Relaxed structures from a DFT study of SiH3I adsorbed on Si-terminated C54-TiSi2(111) precovered with 15.4 Si per nm²

They can include metastable forms and reference structures, such as a clean host or a free molecule. Learned potentials proposed many of the starting structures, and made any amorphous part.

A slab (Si69Ti24), relaxed in rev-vdW-DF2 with the first 30 atoms held:
93
Lattice="11.8869 0 0 -3.2621 11.4608 0 0 0 22.5" pbc="T T F"
Si 0.07 2.651 6
Si 6.014 2.651 6
Si 2.945 6.471 6
Si 8.889 6.471 6
Si -0.123 10.292 6
Si 5.82 10.292 6
Si 3.042 1.896 6.934
Si 8.986 1.896 6.934
Si -0.026 5.716 6.934
Si 5.917 5.716 6.934
Si 2.849 9.536 6.934
Si 8.792 9.536 6.934
Ti 5.072 0.384 7.256
Ti 11.016 0.384 7.256
Ti 2.004 4.204 7.256
Ti 7.947 4.204 7.256
Ti -1.065 8.024 7.256
Ti 4.879 8.024 7.256
Ti -0.968 3.448 8.19
Ti 4.975 3.448 8.19
Ti 1.907 7.269 8.19
Ti 7.85 7.269 8.19
Ti -1.162 11.089 8.19
Ti 4.782 11.089 8.19
Si 1.062 1.936 8.512
Si 7.005 1.936 8.512
Si 3.937 5.757 8.512
Si 9.88 5.757 8.512
Si 0.868 9.577 8.512
Si 6.812 9.577 8.512
Si 3.995 1.205 9.447
Si 9.925 1.192 9.422
Si 0.944 5.011 9.418
Si 6.893 5.014 9.417
Si 3.82 8.837 9.422
Si -2.12 8.854 9.413
Si 8.845 3.436 9.685
Si 2.932 3.463 9.746
Si -0.18 7.265 9.663
Si 5.787 7.255 9.703
Si 2.695 11.097 9.707
Si 8.654 11.108 9.674
Si 8.82 6.502 10.641
Si 5.705 10.31 10.633
Si 5.935 2.637 10.692
Si 0.017 2.659 10.669
Si 2.883 6.468 10.652
Si -0.22 10.336 10.662
Ti -1.062 4.954 10.961
Ti 4.932 4.956 11.004
Ti 1.808 8.761 10.985
Ti 7.744 8.793 10.966
Ti 2.046 1.195 11.13
Ti 7.964 1.153 11.098
Ti 10.851 0.373 11.893
Ti 7.895 4.26 11.929
Ti 4.744 8.042 11.947
Ti -1.141 8.079 11.931
Ti 4.893 0.364 11.974
Ti 1.891 4.191 12.008
Si 0.824 6.508 12.049
Si 9.887 2.719 12.128
Si 6.755 6.556 12.122
Si -2.259 10.378 12.083
Si 3.999 2.785 12.243
Si 3.644 10.353 12.169
Si 3.904 5.791 13.14
Si 9.893 5.925 13.08
Si 6.768 9.662 13.095
Si 0.761 1.94 13.224
Si 0.833 9.602 13.176
Si 8.609 8.059 13.261
Si 2.595 7.94 13.416
Si 8.869 0.314 13.548
Si 7.39 2.202 13.476
Si -0.331 4.246 13.463
Si 5.904 4.287 13.504
Si 2.756 0.523 13.707
Si 5.119 1.832 14.275
Si -1.387 9.68 14.304
Si 4.501 9.603 14.42
Si 8.126 5.227 14.535
Si 1.345 6.003 14.454
Si 5.601 7.418 14.459
Si 9.494 3.193 14.602
Si 2.809 4.083 14.616
Si 2.325 10.86 14.552
Si 10.899 1.065 14.682
Si -0.796 7.274 14.7
Si 8.2 10.116 15.035
Si 4.848 5.25 15.422
Si 7.815 7.542 15.424
Si 3.213 1.881 15.753

A slab (Si69Ti24), relaxed in rev-vdW-DF2 with the first 30 atoms held:
93
Lattice="11.8869 0 0 -3.2621 11.4608 0 0 0 22.5" pbc="T T F"
Si 0.07 2.651 6
Si 6.014 2.651 6
Si 2.945 6.471 6
Si 8.889 6.471 6
Si -0.123 10.292 6
Si 5.82 10.292 6
Si 3.042 1.896 6.934
Si 8.986 1.896 6.934
Si -0.026 5.716 6.934
Si 5.917 5.716 6.934
Si 2.849 9.536 6.934
Si 8.792 9.536 6.934
Ti 5.072 0.384 7.256
Ti 11.016 0.384 7.256
Ti 2.004 4.204 7.256
Ti 7.947 4.204 7.256
Ti -1.065 8.024 7.256
Ti 4.879 8.024 7.256
Ti -0.968 3.448 8.19
Ti 4.975 3.448 8.19
Ti 1.907 7.269 8.19
Ti 7.85 7.269 8.19
Ti -1.162 11.089 8.19
Ti 4.782 11.089 8.19
Si 1.062 1.936 8.512
Si 7.005 1.936 8.512
Si 3.937 5.757 8.512
Si 9.88 5.757 8.512
Si 0.868 9.577 8.512
Si 6.812 9.577 8.512
Si 3.998 1.212 9.418
Si 9.958 1.189 9.431
Si 0.936 5 9.435
Si 6.882 5.003 9.432
Si -2.131 8.841 9.417
Si 3.833 8.842 9.417
Si 8.854 3.442 9.722
Si -0.17 7.246 9.658
Si 5.793 7.259 9.72
Si 2.693 11.088 9.666
Si 8.667 11.08 9.723
Si 2.923 3.475 9.758
Si 8.782 6.465 10.633
Si -0.239 10.31 10.623
Si 5.746 10.301 10.643
Si 0.002 2.687 10.72
Si 5.906 2.657 10.66
Si 2.869 6.481 10.658
Ti 1.802 8.789 10.913
Ti 7.951 1.129 11.021
Ti 2.03 1.152 11.043
Ti -1.046 4.98 11.038
Ti 4.907 4.988 11.033
Ti 7.774 8.761 10.999
Ti 4.943 0.399 11.909
Ti -1.165 8.053 11.857
Ti 10.912 0.376 11.971
Ti 1.863 4.227 12.03
Ti 7.809 4.189 11.978
Ti 4.748 8.057 11.953
Si 0.85 6.582 12.125
Si 3.659 10.368 12.078
Si 3.929 2.749 12.188
Si 9.842 2.723 12.176
Si 6.786 6.567 12.216
Si -2.258 10.323 12.176
Si 0.736 9.722 12.994
Si 0.978 1.929 13.132
Si 9.642 5.815 13.085
Si 3.828 5.893 13.12
Si 6.997 1.962 13.242
Si 6.802 9.587 13.157
Si 2.542 8.119 13.342
Si 8.806 0.314 13.466
Si 2.912 0.507 13.539
Si 5.646 4.215 13.483
Si 8.93 8.095 13.591
Si -0.165 4.954 13.714
Si 4.891 1.861 14.433
Si 4.416 9.689 14.379
Si 10.629 1.632 14.513
Si 8.679 3.27 14.487
Si 7.741 5.563 14.51
Si 5.665 7.619 14.515
Si 2.298 10.878 14.473
Si 8.606 10.998 14.534
Si -0.734 8.748 14.566
Si 0.9 6.907 14.671
Si 0.914 3.31 14.992
Si 2.549 5.086 14.951
Si 7.638 8.854 15.415
Si 4.911 5.4 15.494
Si -1.097 10.972 15.602

A slab (Si69Ti24), relaxed in rev-vdW-DF2 with the first 30 atoms held:
93
Lattice="11.8869 0 0 -3.2621 11.4608 0 0 0 22.5" pbc="T T F"
Si 0.07 2.651 6
Si 6.014 2.651 6
Si 2.945 6.471 6
Si 8.889 6.471 6
Si -0.123 10.292 6
Si 5.82 10.292 6
Si 3.042 1.896 6.934
Si 8.986 1.896 6.934
Si -0.026 5.716 6.934
Si 5.917 5.716 6.934
Si 2.849 9.536 6.934
Si 8.792 9.536 6.934
Ti 5.072 0.384 7.256
Ti 11.016 0.384 7.256
Ti 2.004 4.204 7.256
Ti 7.947 4.204 7.256
Ti -1.065 8.024 7.256
Ti 4.879 8.024 7.256
Ti -0.968 3.448 8.19
Ti 4.975 3.448 8.19
Ti 1.907 7.269 8.19
Ti 7.85 7.269 8.19
Ti -1.162 11.089 8.19
Ti 4.782 11.089 8.19
Si 1.062 1.936 8.512
Si 7.005 1.936 8.512
Si 3.937 5.757 8.512
Si 9.88 5.757 8.512
Si 0.868 9.577 8.512
Si 6.812 9.577 8.512
Si 4.017 1.192 9.416
Si 9.923 1.213 9.428
Si 0.951 5.01 9.427
Si 6.874 5.024 9.43
Si -2.14 8.839 9.422
Si 3.816 8.829 9.419
Si 2.926 3.428 9.716
Si 8.843 3.455 9.692
Si -0.172 7.269 9.69
Si 2.72 11.105 9.714
Si 8.657 11.096 9.652
Si 5.784 7.256 9.75
Si 5.893 2.686 10.615
Si 5.718 10.376 10.642
Si 0.021 2.659 10.658
Si 2.856 6.477 10.662
Si 8.777 6.465 10.681
Si -0.207 10.293 10.662
Ti 2.058 1.137 11.007
Ti -1.038 4.983 11.009
Ti 4.869 4.957 10.992
Ti 1.826 8.779 11.039
Ti 7.71 8.796 10.991
Ti 7.933 1.218 11.085
Ti 10.91 0.433 11.834
Ti 1.908 4.186 11.927
Ti 7.853 4.204 11.941
Ti -1.193 8.039 11.948
Ti 4.967 0.333 11.997
Ti 4.773 7.991 12.033
Si -2.272 10.361 12.044
Si 9.935 2.79 12.115
Si 0.853 6.563 12.112
Si 3.732 10.305 12.061
Si 3.95 2.719 12.237
Si 6.724 6.432 12.327
Si 6.326 2.356 13.051
Si 6.735 9.81 13.071
Si 0.965 1.936 13.172
Si 9.855 5.867 13.188
Si 8.53 8.012 13.249
Si 0.751 9.485 13.191
Si 3.817 5.5 13.324
Si 2.651 7.868 13.443
Si 2.805 0.454 13.549
Si 9.015 1.039 13.512
Si -0.16 4.188 13.452
Si 6.745 0.195 14.131
Si 6.527 4.494 14.195
Si 1.618 5.73 14.298
Si -1.63 9.775 14.298
Si 4.675 9.375 14.409
Si 11.285 0.573 14.509
Si 5.788 7.128 14.574
Si 10.152 2.853 14.696
Si -0.541 7.641 14.66
Si 8.75 4.751 14.997
Si 1.292 11.141 14.958
Si 4.74 5.216 15.534
Si 7.832 8.003 15.487
Si 1.572 8.662 15.466
Si 6.818 10.165 15.519
Si 9.628 6.618 16.258

A slab (Si69Ti24), relaxed in rev-vdW-DF2 with the first 30 atoms held:
93
Lattice="11.8869 0 0 -3.2621 11.4608 0 0 0 22.5" pbc="T T F"
Si 0.07 2.651 6
Si 6.014 2.651 6
Si 2.945 6.471 6
Si 8.889 6.471 6
Si -0.123 10.292 6
Si 5.82 10.292 6
Si 3.042 1.896 6.934
Si 8.986 1.896 6.934
Si -0.026 5.716 6.934
Si 5.917 5.716 6.934
Si 2.849 9.536 6.934
Si 8.792 9.536 6.934
Ti 5.072 0.384 7.256
Ti 11.016 0.384 7.256
Ti 2.004 4.204 7.256
Ti 7.947 4.204 7.256
Ti -1.065 8.024 7.256
Ti 4.879 8.024 7.256
Ti -0.968 3.448 8.19
Ti 4.975 3.448 8.19
Ti 1.907 7.269 8.19
Ti 7.85 7.269 8.19
Ti -1.162 11.089 8.19
Ti 4.782 11.089 8.19
Si 1.062 1.936 8.512
Si 7.005 1.936 8.512
Si 3.937 5.757 8.512
Si 9.88 5.757 8.512
Si 0.868 9.577 8.512
Si 6.812 9.577 8.512
Si 3.998 1.211 9.418
Si 9.958 1.189 9.431
Si 0.936 5 9.435
Si 6.882 5.003 9.432
Si -2.131 8.841 9.416
Si 3.833 8.842 9.417
Si 8.854 3.442 9.722
Si -0.169 7.246 9.658
Si 5.793 7.259 9.72
Si 2.693 11.089 9.666
Si 8.667 11.08 9.723
Si 2.923 3.475 9.758
Si 8.782 6.465 10.633
Si -0.239 10.31 10.622
Si 5.746 10.301 10.643
Si 0.003 2.687 10.72
Si 5.906 2.657 10.659
Si 2.869 6.481 10.657
Ti 1.802 8.79 10.914
Ti 7.951 1.129 11.021
Ti 2.03 1.153 11.043
Ti -1.046 4.98 11.038
Ti 4.907 4.988 11.032
Ti 7.774 8.761 10.999
Ti 4.943 0.399 11.908
Ti -1.165 8.053 11.857
Ti 10.912 0.376 11.971
Ti 1.864 4.227 12.03
Ti 7.809 4.189 11.978
Ti 4.749 8.057 11.952
Si 0.851 6.582 12.125
Si 3.659 10.368 12.079
Si 3.929 2.749 12.187
Si 9.842 2.724 12.177
Si 6.786 6.567 12.216
Si -2.258 10.323 12.175
Si 0.737 9.723 12.994
Si 0.978 1.928 13.132
Si 9.641 5.817 13.084
Si 3.829 5.894 13.12
Si 6.996 1.962 13.242
Si 6.802 9.588 13.156
Si 2.541 8.118 13.342
Si 8.806 0.315 13.466
Si 2.913 0.508 13.539
Si 5.646 4.215 13.482
Si 8.928 8.096 13.588
Si -0.166 4.955 13.712
Si 4.891 1.859 14.435
Si 4.418 9.69 14.381
Si 10.627 1.633 14.514
Si 8.676 3.268 14.489
Si 7.742 5.562 14.51
Si 5.667 7.619 14.514
Si 2.302 10.879 14.47
Si 8.605 11 14.533
Si -0.736 8.751 14.565
Si 0.898 6.908 14.671
Si 0.913 3.313 14.99
Si 2.55 5.088 14.951
Si 7.64 8.855 15.414
Si 4.914 5.4 15.493
Si -1.099 10.975 15.602

A slab (Si69Ti24), relaxed in rev-vdW-DF2 with the first 30 atoms held:
93
Lattice="11.8869 0 0 -3.2621 11.4608 0 0 0 22.5" pbc="T T F"
Si 0.07 2.651 6
Si 6.014 2.651 6
Si 2.945 6.471 6
Si 8.889 6.471 6
Si -0.123 10.292 6
Si 5.82 10.292 6
Si 3.042 1.896 6.934
Si 8.986 1.896 6.934
Si -0.026 5.716 6.934
Si 5.917 5.716 6.934
Si 2.849 9.536 6.934
Si 8.792 9.536 6.934
Ti 5.072 0.384 7.256
Ti 11.016 0.384 7.256
Ti 2.004 4.204 7.256
Ti 7.947 4.204 7.256
Ti -1.065 8.024 7.256
Ti 4.879 8.024 7.256
Ti -0.968 3.448 8.19
Ti 4.975 3.448 8.19
Ti 1.907 7.269 8.19
Ti 7.85 7.269 8.19
Ti -1.162 11.089 8.19
Ti 4.782 11.089 8.19
Si 1.062 1.936 8.512
Si 7.005 1.936 8.512
Si 3.937 5.757 8.512
Si 9.88 5.757 8.512
Si 0.868 9.577 8.512
Si 6.812 9.577 8.512
Si 3.995 1.2 9.448
Si 9.926 1.194 9.424
Si 0.943 5.008 9.421
Si 6.9 5.014 9.419
Si 3.822 8.834 9.422
Si -2.127 8.858 9.41
Si 8.851 3.438 9.688
Si 2.937 3.458 9.743
Si -0.181 7.263 9.655
Si 5.793 7.251 9.7
Si 2.692 11.094 9.711
Si 8.65 11.112 9.677
Si 2.891 6.465 10.65
Si 5.697 10.31 10.629
Si 5.936 2.636 10.693
Si 0.011 2.663 10.667
Si 8.829 6.501 10.673
Si -0.232 10.332 10.668
Ti -1.053 4.972 10.988
Ti 4.939 4.953 11.012
Ti 1.807 8.76 10.983
Ti 7.743 8.796 10.969
Ti 2.046 1.197 11.129
Ti 7.96 1.161 11.098
Ti 10.831 0.379 11.899
Ti 7.902 4.25 11.92
Ti 4.767 8.037 11.936
Ti -1.139 8.102 11.905
Ti 4.862 0.325 11.982
Ti 1.896 4.173 11.976
Si 0.838 6.503 12.039
Si 9.898 2.737 12.143
Si 6.778 6.551 12.142
Si -2.262 10.406 12.075
Si 3.641 10.35 12.158
Si 4.003 2.778 12.257
Si 3.894 5.783 13.138
Si 6.717 9.643 13.084
Si 0.759 1.952 13.229
Si 10.025 6.041 13.175
Si 8.628 8.111 13.294
Si 0.795 9.444 13.261
Si 2.641 7.913 13.38
Si 8.821 0.305 13.514
Si 7.394 2.228 13.506
Si -0.32 4.268 13.507
Si 5.921 4.292 13.489
Si 2.722 0.505 13.722
Si 5.13 1.803 14.279
Si 1.412 5.916 14.418
Si 4.475 9.591 14.423
Si -1.63 9.857 14.421
Si 8.179 5.338 14.488
Si 5.569 7.39 14.452
Si 2.306 10.856 14.493
Si 10.834 1.139 14.645
Si 9.444 3.224 14.61
Si 2.862 3.976 14.564
Si -0.485 7.729 14.59
Si 7.99 10.193 15.088
Si 4.847 5.203 15.399
Si 7.742 7.591 15.43
Si 3.229 1.831 15.766

A slab (Si69Ti24), relaxed in rev-vdW-DF2 with the first 30 atoms held:
93
Lattice="11.8869 0 0 -3.2621 11.4608 0 0 0 22.5" pbc="T T F"
Si 0.07 2.651 6
Si 6.014 2.651 6
Si 2.945 6.471 6
Si 8.889 6.471 6
Si -0.123 10.292 6
Si 5.82 10.292 6
Si 3.042 1.896 6.934
Si 8.986 1.896 6.934
Si -0.026 5.716 6.934
Si 5.917 5.716 6.934
Si 2.849 9.536 6.934
Si 8.792 9.536 6.934
Ti 5.072 0.384 7.256
Ti 11.016 0.384 7.256
Ti 2.004 4.204 7.256
Ti 7.947 4.204 7.256
Ti -1.065 8.024 7.256
Ti 4.879 8.024 7.256
Ti -0.968 3.448 8.19
Ti 4.975 3.448 8.19
Ti 1.907 7.269 8.19
Ti 7.85 7.269 8.19
Ti -1.162 11.089 8.19
Ti 4.782 11.089 8.19
Si 1.062 1.936 8.512
Si 7.005 1.936 8.512
Si 3.937 5.757 8.512
Si 9.88 5.757 8.512
Si 0.868 9.577 8.512
Si 6.812 9.577 8.512
Si 4.018 1.193 9.415
Si 9.921 1.213 9.43
Si 0.95 5.01 9.427
Si 6.875 5.024 9.43
Si -2.14 8.839 9.423
Si 3.816 8.829 9.419
Si 8.656 11.095 9.65
Si 2.924 3.428 9.714
Si 8.844 3.456 9.693
Si -0.172 7.269 9.69
Si 2.72 11.104 9.712
Si 5.784 7.256 9.75
Si 5.894 2.686 10.614
Si 5.718 10.376 10.643
Si 0.018 2.658 10.659
Si 2.855 6.476 10.662
Si 8.777 6.466 10.681
Si -0.206 10.295 10.662
Ti 2.059 1.138 11.006
Ti -1.038 4.984 11.01
Ti 4.869 4.958 10.991
Ti 1.826 8.778 11.037
Ti 7.71 8.798 10.992
Ti 7.931 1.217 11.095
Ti 10.91 0.432 11.831
Ti 1.907 4.187 11.926
Ti 7.854 4.207 11.939
Ti -1.194 8.042 11.948
Ti 4.967 0.334 11.992
Ti 4.773 7.988 12.032
Si -2.271 10.365 12.043
Si 9.931 2.788 12.124
Si 0.852 6.564 12.112
Si 3.73 10.299 12.056
Si 3.95 2.721 12.235
Si 6.724 6.431 12.329
Si 6.32 2.369 13.05
Si 6.732 9.813 13.071
Si 0.967 1.939 13.169
Si 9.853 5.868 13.188
Si 0.752 9.485 13.19
Si 3.816 5.499 13.325
Si 8.529 8.015 13.251
Si 2.65 7.867 13.444
Si 2.808 0.452 13.541
Si 9.043 1.029 13.529
Si -0.161 4.185 13.454
Si 6.764 0.204 14.114
Si 6.54 4.5 14.203
Si 1.615 5.73 14.297
Si -1.647 9.796 14.31
Si 4.675 9.371 14.406
Si 11.333 0.509 14.49
Si 5.79 7.123 14.576
Si 10.173 2.837 14.711
Si -0.545 7.663 14.661
Si 1.304 11.151 14.942
Si 8.767 4.741 14.997
Si 4.741 5.211 15.533
Si 7.834 7.995 15.489
Si 1.575 8.673 15.466
Si 6.811 10.154 15.53
Si 9.636 6.615 16.254

A slab (Si69Ti24), relaxed in rev-vdW-DF2 with the first 30 atoms held:
93
Lattice="11.8869 0 0 -3.2621 11.4608 0 0 0 22.5" pbc="T T F"
Si 0.07 2.651 6
Si 6.014 2.651 6
Si 2.945 6.471 6
Si 8.889 6.471 6
Si -0.123 10.292 6
Si 5.82 10.292 6
Si 3.042 1.896 6.934
Si 8.986 1.896 6.934
Si -0.026 5.716 6.934
Si 5.917 5.716 6.934
Si 2.849 9.536 6.934
Si 8.792 9.536 6.934
Ti 5.072 0.384 7.256
Ti 11.016 0.384 7.256
Ti 2.004 4.204 7.256
Ti 7.947 4.204 7.256
Ti -1.065 8.024 7.256
Ti 4.879 8.024 7.256
Ti -0.968 3.448 8.19
Ti 4.975 3.448 8.19
Ti 1.907 7.269 8.19
Ti 7.85 7.269 8.19
Ti -1.162 11.089 8.19
Ti 4.782 11.089 8.19
Si 1.062 1.936 8.512
Si 7.005 1.936 8.512
Si 3.937 5.757 8.512
Si 9.88 5.757 8.512
Si 0.868 9.577 8.512
Si 6.812 9.577 8.512
Si 3.98 1.193 9.422
Si 9.955 1.185 9.425
Si 0.941 5.025 9.41
Si 6.891 5.027 9.419
Si -2.12 8.843 9.415
Si 3.811 8.828 9.432
Si 8.844 3.435 9.672
Si 2.911 3.462 9.677
Si -0.163 7.271 9.698
Si 5.794 7.282 9.747
Si 2.696 11.087 9.687
Si 8.664 11.09 9.707
Si -0.011 2.668 10.64
Si 5.948 2.681 10.633
Si 8.784 6.48 10.647
Si 2.886 6.471 10.73
Si -0.228 10.309 10.67
Si 5.715 10.297 10.668
Ti 7.947 1.15 10.996
Ti -1.068 4.97 10.969
Ti 1.823 8.781 11.016
Ti 7.785 8.8 10.983
Ti 1.998 1.174 11.051
Ti 4.944 4.982 11.076
Ti 4.942 0.372 11.949
Ti 10.861 0.409 11.944
Ti 1.893 4.199 11.891
Ti 7.857 4.194 11.905
Ti -1.185 8.061 11.944
Si 3.913 2.716 12.05
Si 9.876 2.763 12.121
Ti 4.779 8.026 12.05
Si 0.843 6.549 12.168
Si 6.847 6.573 12.194
Si 3.694 10.34 12.159
Si -2.254 10.405 12.189
Si 6.925 2.058 13.125
Si 9.795 5.854 13.116
Si 6.788 9.696 13.087
Si 3.802 5.51 13.227
Si 0.785 9.638 13.231
Si 2.846 0.456 13.433
Si 8.774 0.514 13.418
Si 1.192 2.209 13.369
Si -0.242 4.372 13.41
Si 8.581 8.025 13.384
Si 2.526 8.055 13.413
Si 5.926 4.38 13.538
Si 4.841 1.659 14.366
Si 10.875 1.955 14.367
Si 8.703 3.192 14.441
Si 2.591 3.801 14.525
Si -0.455 7.782 14.477
Si 4.352 10.269 14.544
Si 7.925 5.553 14.553
Si 1.222 5.907 14.598
Si -1.413 10.066 14.594
Si 8.284 11.077 14.57
Si 5.626 8.329 14.697
Si 2.087 10.828 14.856
Si 3.736 6.968 15.087
Si 7.799 8.82 15.498
Si 4.773 3.728 15.588

A slab (H3ISi70Ti24), relaxed in rev-vdW-DF2 with the first 30 atoms held:
98
Lattice="11.8869 0 0 -3.2621 11.4608 0 0 0 27.5" pbc="T T F"
Si 0.07 2.651 6
Si 6.014 2.651 6
Si 2.945 6.471 6
Si 8.889 6.471 6
Si -0.123 10.292 6
Si 5.82 10.292 6
Si 3.042 1.896 6.934
Si 8.986 1.896 6.934
Si -0.026 5.716 6.934
Si 5.917 5.716 6.934
Si 2.849 9.536 6.934
Si 8.792 9.536 6.934
Ti 5.072 0.384 7.256
Ti 11.016 0.384 7.256
Ti 2.004 4.204 7.256
Ti 7.947 4.204 7.256
Ti -1.065 8.024 7.256
Ti 4.879 8.024 7.256
Ti -0.968 3.448 8.19
Ti 4.975 3.448 8.19
Ti 1.907 7.269 8.19
Ti 7.85 7.269 8.19
Ti -1.162 11.089 8.19
Ti 4.782 11.089 8.19
Si 1.062 1.936 8.512
Si 7.005 1.936 8.512
Si 3.937 5.757 8.512
Si 9.88 5.757 8.512
Si 0.868 9.577 8.512
Si 6.812 9.577 8.512
Si 3.98 1.193 9.422
Si 9.954 1.186 9.424
Si 0.94 5.026 9.411
Si 6.893 5.027 9.419
Si -2.119 8.842 9.415
Si 3.81 8.827 9.432
Si 8.844 3.436 9.673
Si 2.911 3.461 9.675
Si -0.163 7.272 9.702
Si 5.794 7.282 9.746
Si 2.695 11.088 9.688
Si 8.663 11.088 9.706
Si -0.011 2.669 10.638
Si 5.949 2.68 10.634
Si 8.786 6.48 10.65
Si 2.885 6.47 10.727
Si -0.227 10.31 10.671
Si 5.712 10.295 10.666
Ti 7.946 1.149 10.995
Ti -1.066 4.97 10.975
Ti 1.823 8.781 11.02
Ti 7.784 8.798 10.981
Ti 1.998 1.175 11.053
Ti 4.947 4.982 11.074
Ti 10.855 0.405 11.939
Ti 1.896 4.2 11.885
Ti 7.861 4.193 11.91
Ti 4.942 0.373 11.952
Ti 4.779 8.024 12.048
Ti -1.186 8.063 11.953
Si 3.915 2.717 12.051
Si 9.876 2.757 12.113
Si 0.846 6.55 12.178
Si 6.849 6.573 12.194
Si 3.694 10.337 12.156
Si -2.257 10.408 12.186
Si 6.928 2.062 13.128
Si 9.794 5.853 13.124
Si 6.778 9.693 13.08
Si 3.808 5.522 13.215
Si 0.788 9.639 13.235
Si 2.843 0.455 13.434
Si 8.77 0.514 13.418
Si 1.2 2.217 13.375
Si -0.237 4.376 13.414
Si 8.571 8.022 13.387
Si 2.527 8.053 13.417
Si 5.928 4.382 13.545
Si 10.876 1.947 14.346
Si 4.838 1.663 14.367
Si 8.72 3.187 14.447
Si 2.606 3.814 14.51
Si -0.453 7.77 14.482
Si 4.337 10.279 14.547
Si 7.931 5.543 14.567
Si 1.225 5.903 14.614
Si -1.415 10.058 14.591
Si 8.28 11.077 14.555
Si 5.616 8.343 14.703
Si 2.072 10.831 14.874
Si 3.74 6.963 15.09
Si 7.793 8.831 15.499
Si 4.773 3.728 15.595
H 2.163 1.468 16.535
I 0.045 3.672 17.672
H 0.331 0.432 17.799
Si 1.312 1.551 17.757
H 2.149 1.574 18.986

A slab (H3ISi70Ti24), relaxed in rev-vdW-DF2 with the first 30 atoms held:
98
Lattice="11.8869 0 0 -3.2621 11.4608 0 0 0 27.5" pbc="T T F"
Si 0.07 2.651 6
Si 6.014 2.651 6
Si 2.945 6.471 6
Si 8.889 6.471 6
Si -0.123 10.292 6
Si 5.82 10.292 6
Si 3.042 1.896 6.934
Si 8.986 1.896 6.934
Si -0.026 5.716 6.934
Si 5.917 5.716 6.934
Si 2.849 9.536 6.934
Si 8.792 9.536 6.934
Ti 5.072 0.384 7.256
Ti 11.016 0.384 7.256
Ti 2.004 4.204 7.256
Ti 7.947 4.204 7.256
Ti -1.065 8.024 7.256
Ti 4.879 8.024 7.256
Ti -0.968 3.448 8.19
Ti 4.975 3.448 8.19
Ti 1.907 7.269 8.19
Ti 7.85 7.269 8.19
Ti -1.162 11.089 8.19
Ti 4.782 11.089 8.19
Si 1.062 1.936 8.512
Si 7.005 1.936 8.512
Si 3.937 5.757 8.512
Si 9.88 5.757 8.512
Si 0.868 9.577 8.512
Si 6.812 9.577 8.512
Si 3.98 1.193 9.422
Si 9.954 1.185 9.424
Si 0.941 5.026 9.411
Si 6.892 5.027 9.419
Si -2.12 8.842 9.415
Si 3.81 8.828 9.432
Si 8.844 3.435 9.672
Si 2.911 3.462 9.676
Si -0.163 7.272 9.7
Si 5.793 7.283 9.746
Si 2.696 11.089 9.688
Si 8.664 11.087 9.707
Si -0.011 2.668 10.638
Si 5.949 2.681 10.634
Si 8.785 6.479 10.649
Si 2.885 6.471 10.729
Si -0.226 10.309 10.668
Si 5.714 10.296 10.667
Ti 1.998 1.174 11.049
Ti 7.947 1.15 10.997
Ti -1.067 4.97 10.972
Ti 1.824 8.781 11.018
Ti 7.783 8.798 10.981
Ti 4.944 4.982 11.074
Ti 10.857 0.405 11.94
Ti 1.893 4.2 11.889
Ti 7.859 4.194 11.907
Ti -1.184 8.064 11.949
Ti 4.943 0.373 11.951
Si 3.913 2.716 12.049
Si 9.875 2.76 12.117
Ti 4.78 8.023 12.051
Si 0.844 6.551 12.173
Si 6.849 6.573 12.197
Si 3.697 10.337 12.155
Si -2.256 10.406 12.185
Si 6.928 2.062 13.13
Si 9.798 5.854 13.121
Si 6.785 9.694 13.085
Si 3.803 5.511 13.223
Si 0.786 9.64 13.232
Si 2.844 0.457 13.431
Si 8.771 0.513 13.421
Si 1.196 2.21 13.371
Si -0.24 4.371 13.412
Si 8.584 8.03 13.39
Si 2.53 8.062 13.419
Si 5.926 4.378 13.539
Si 10.869 1.948 14.346
Si 4.837 1.668 14.368
Si 8.706 3.204 14.447
Si 2.603 3.792 14.52
Si 7.916 5.573 14.547
Si -0.452 7.778 14.481
Si 4.334 10.276 14.546
Si 1.232 5.9 14.598
Si -1.405 10.072 14.607
Si 8.293 11.082 14.555
Si 5.623 8.347 14.708
Si 2.068 10.832 14.877
Si 3.745 6.966 15.086
Si 7.802 8.84 15.502
Si 4.776 3.733 15.597
H 0.274 3.728 16.936
I 2.16 1.135 17.519
H 10.876 1.83 17.817
Si 0.236 2.631 17.944
H 0.386 3.172 19.322
